Relaxed surfaces of CoGaPt2 (I4/mmm)

Miller indices refer to the conventional cell with roughly a = 3.9 Å, c = 7.2 Å. A slab's termination, or an adsorbate's site, needn't be the most stable one. Unless it was free, the lattice is the bulk crystal's, which may come from another functional.

A (112) slab (4 Co, 4 Ga and 8 Pt atoms, net moment 8.7 μB), relaxed in RPBE:
16
Lattice="4.6428 0 0 0 5.6074 0 0 0 20.9243" pbc="T T F"
Ga 1.787 0 7.005
Co 1.812 2.804 7.12
Pt 4.163 1.414 7.18
Pt 4.163 4.194 7.18
Pt 2.289 1.396 9.329
Pt 2.289 4.212 9.329
Co 4.621 0 9.369
Ga 4.624 2.804 9.374
Ga 2.968 0 11.55
Pt 0.66 1.408 11.595
Co 2.971 2.804 11.555
Pt 0.66 4.199 11.595
Pt 3.429 1.39 13.744
Pt 3.429 4.218 13.744
Co 1.138 0 13.804
Ga 1.163 2.804 13.919

A (112) slab with O added as an adsorbate (8 Co, 8 Ga, 1 O and 16 Pt atoms, net moment 17.6 μB), relaxed in RPBE with the first 16 atoms held:
33
Lattice="4.6428 5.6074 0 -4.6428 5.6074 0 0 0 20.9243" pbc="T T F"
Ga -2.856 5.607 5.755
Ga 1.787 5.607 5.755
Pt -0.48 1.414 5.93
Co 1.812 2.804 5.87
Pt -0.48 4.194 5.93
Pt -0.48 7.021 5.93
Co 1.812 8.411 5.87
Pt -0.48 9.801 5.93
Ga -0.019 2.804 8.124
Pt -2.353 4.212 8.079
Pt 2.289 4.212 8.079
Co -0.021 5.607 8.119
Co 4.621 5.607 8.119
Pt -2.353 7.003 8.079
Pt 2.289 7.003 8.079
Ga -0.019 8.411 8.124
Pt 0.652 1.407 10.331
Co -1.669 2.814 10.274
Ga -1.667 5.606 10.272
Ga 2.958 5.584 10.302
Co -1.67 8.411 10.311
Pt 0.636 9.811 10.339
Pt 0.679 4.179 10.401
Pt 0.688 6.998 10.371
Pt -1.285 4.217 12.449
Co -3.489 5.641 12.53
Pt -1.206 6.981 12.469
Pt 3.418 7.024 12.463
Pt -1.062 9.812 12.515
Co 1.127 5.616 12.645
Ga 1.156 8.403 12.659
Ga 1.1 2.619 12.808
O 1.765 4.199 13.705
